Relaxed crystal structures

Fe2Co2Al (I4/mmm), relaxed in r2SCAN:
{"group": "I4/mmm", "cell": {"a": 4.003, "c": 28.577}, "sites": [["Al", "2a", 0, 0, 0], ["Al", "2b", 0, 0, 0.5], ["Al", "4e", 0, 0, 0.0992], ["Fe", "4e", 0, 0, 0.401], ["Fe", "4e", 0, 0, 0.1979], ["Fe", "4e", 0, 0, 0.3014], ["Fe", "4d", 0, 0.5, 0.25], ["Co", "8g", 0, 0.5, 0.0506], ["Co", "8g", 0, 0.5, 0.1504]]}
